Relaxed structures: Fm-3m NaF(100) on Fm-3m Li2Te(111)

5 cells of NaF(100) on 3 of Li2Te(111), with [001] along [10-1]; the film is strained by +4.8% and +0.9% in the plane and −0.8% along its normal. The learned potential PET-MAD placed the film on the substrate, for up to three pairs of terminations. DFT then relaxed up to 6 Å on each side of the interface, with the rest of the substrate held and the rest of the film rigid, and the same atoms of each slab alone.

The interface (40 F, 30 Li, 40 Na and 15 Te atoms), relaxed in r2SCAN+rVV10:
125
Lattice="4.5849 0 0 -2.2925 11.9119 0 0 0 48" pbc="T T F"
Li 2.299 1.327 6.629
Li 0.007 5.297 6.629
Li 2.299 9.268 6.629
Te 0.005 2.649 7.297
Te 2.297 6.619 7.297
Te 0.005 10.59 7.297
Li 0.007 0.005 8.262
Li 2.3 3.975 8.262
Li 0.007 7.946 8.262
Li -0.001 2.646 10.108
Li 2.292 6.617 10.108
Li -0.001 10.588 10.108
Te 0 0 11.046
Te 2.292 3.971 11.046
Te 0 7.941 11.046
Li 2.292 1.323 11.982
Li 0 5.294 11.982
Li 2.292 9.265 11.982
Li 0 0 13.854
Li 2.292 3.971 13.854
Li 0 7.941 13.854
Te 2.292 1.323 14.789
Te 0 5.294 14.789
Te 2.292 9.265 14.789
Li 0 2.647 15.725
Li 2.292 6.618 15.725
Li 0 10.588 15.725
Li 2.292 1.323 17.597
Li 0 5.294 17.597
Li 2.292 9.265 17.597
Te -0.002 2.651 18.518
Te -0.004 10.587 18.503
Te 2.29 6.622 18.563
Li 4.579 0.002 19.419
Li 2.289 3.954 19.495
Li -0.004 7.967 19.494
Li -0.009 2.559 21.311
Li -0.016 10.581 21.262
Li 2.282 6.753 21.356
Te 2.274 11.895 22.206
Te 2.284 3.911 22.297
Te -0.014 8.008 22.347
Li -0.008 5.298 22.426
Li 2.271 1.017 23.347
Li 2.267 9.441 23.336
F 2.258 0.671 25.186
F 2.255 9.69 25.195
Na -0.035 0.623 25.362
Na -0.038 9.674 25.375
Na 2.248 3.016 25.497
Na 2.244 7.381 25.53
F -0.043 2.872 25.6
Na -0.051 5.173 25.614
F 2.241 5.207 25.706
F -0.049 7.452 25.708
F -0.043 0.367 27.64
F -0.044 9.998 27.642
Na 2.249 0.446 27.66
Na 2.248 9.92 27.679
Na -0.046 2.813 27.798
F 2.246 2.768 27.8
F 2.244 7.602 27.834
F -0.049 5.162 27.887
Na 2.243 5.184 27.873
Na -0.048 7.529 27.855
Na -0.047 0.403 29.995
F 2.246 0.404 29.997
Na 2.245 2.779 30.05
Na -0.047 9.966 29.999
F 2.245 9.963 30.004
F -0.048 2.766 30.06
Na -0.049 5.171 30.09
F 2.244 5.18 30.097
F -0.048 7.591 30.081
Na 2.244 7.582 30.067
F -0.048 0.416 32.316
Na 2.244 0.416 32.316
Na -0.048 2.798 32.316
F 2.244 2.798 32.316
F -0.048 5.181 32.316
Na 2.244 5.181 32.316
Na -0.048 7.563 32.316
F 2.244 7.563 32.316
F -0.048 9.946 32.316
Na 2.244 9.946 32.316
Na -0.048 0.416 34.571
F 2.244 0.416 34.571
F -0.048 2.798 34.571
Na 2.244 2.798 34.571
Na -0.048 5.181 34.571
F 2.244 5.181 34.571
F -0.048 7.563 34.571
Na 2.244 7.563 34.571
Na -0.048 9.946 34.571
F 2.244 9.946 34.571
F -0.048 0.416 36.827
Na 2.244 0.416 36.827
Na -0.048 2.798 36.827
F 2.244 2.798 36.827
F -0.048 5.181 36.827
Na 2.244 5.181 36.827
Na -0.048 7.563 36.827
F 2.244 7.563 36.827
F -0.048 9.946 36.827
Na 2.244 9.946 36.827
Na -0.043 0.421 39.099
F 2.25 0.418 39.096
F -0.042 2.801 39.096
Na 2.25 2.803 39.099
Na -0.043 5.186 39.099
F 2.25 5.183 39.096
F -0.042 7.565 39.096
Na 2.25 7.568 39.099
F 2.25 9.948 39.096
Na -0.043 9.95 39.099
F -0.048 0.415 41.386
Na 2.244 0.416 41.355
Na -0.049 2.798 41.355
F 2.245 2.798 41.386
F -0.048 5.18 41.386
Na 2.244 5.181 41.355
Na -0.049 7.563 41.355
F 2.245 7.562 41.386
F -0.047 9.945 41.386
Na 2.244 9.945 41.355

The strained slab of Fm-3m NaF(100) alone (40 F and 40 Na atoms), relaxed in r2SCAN+rVV10:
80
Lattice="4.5849 0 0 -2.2925 11.9119 0 0 0 30.24" pbc="T T F"
Na -0.059 0.417 7.202
F 2.233 0.422 7.171
F -0.06 2.805 7.171
Na 2.232 2.802 7.199
Na -0.06 5.186 7.198
F 2.233 5.186 7.169
F -0.06 7.568 7.171
Na 2.231 7.566 7.202
Na -0.06 9.951 7.205
F 2.233 9.951 7.173
F -0.057 0.42 9.464
Na 2.235 0.428 9.459
Na -0.059 2.803 9.459
F 2.235 2.795 9.462
F -0.057 5.184 9.461
Na 2.235 5.186 9.458
Na -0.055 7.573 9.46
F 2.237 7.567 9.464
F -0.054 9.947 9.463
Na 2.238 9.952 9.461
Na -0.052 0.418 11.73
F 2.241 0.42 11.731
F -0.053 2.803 11.732
Na 2.237 2.799 11.734
Na -0.056 5.185 11.733
F 2.239 5.186 11.732
F -0.053 7.569 11.733
Na 2.24 7.565 11.733
Na -0.055 9.949 11.732
F 2.24 9.951 11.733
F -0.055 0.42 14.002
Na 2.237 0.42 14.002
Na -0.055 2.803 14.002
F 2.237 2.803 14.002
F -0.055 5.185 14.002
Na 2.237 5.185 14.002
Na -0.055 7.567 14.002
F 2.237 7.567 14.002
F -0.055 9.95 14.002
Na 2.237 9.95 14.002
Na -0.055 0.42 16.257
F 2.237 0.42 16.257
F -0.055 2.803 16.257
Na 2.237 2.803 16.257
Na -0.055 5.185 16.257
F 2.237 5.185 16.257
F -0.055 7.567 16.257
Na 2.237 7.567 16.257
Na -0.055 9.95 16.257
F 2.237 9.95 16.257
F -0.055 0.42 18.512
Na 2.237 0.42 18.512
Na -0.055 2.803 18.512
F 2.237 2.803 18.512
F -0.055 5.185 18.512
Na 2.237 5.185 18.512
Na -0.055 7.567 18.512
F 2.237 7.567 18.512
F -0.055 9.95 18.512
Na 2.237 9.95 18.512
Na -0.05 0.425 20.785
F 2.243 0.422 20.782
F -0.05 2.805 20.782
Na 2.242 2.808 20.785
Na -0.05 5.19 20.785
F 2.243 5.187 20.782
F -0.05 7.57 20.782
Na 2.242 7.572 20.785
Na -0.05 9.955 20.785
F 2.243 9.952 20.782
Na 2.236 0.42 23.041
Na -0.056 2.803 23.041
Na 2.236 5.185 23.041
Na -0.056 7.567 23.041
Na 2.236 9.95 23.041
F -0.055 0.42 23.071
F 2.237 2.802 23.071
F -0.055 5.184 23.071
F 2.237 7.567 23.071
F -0.055 9.949 23.071
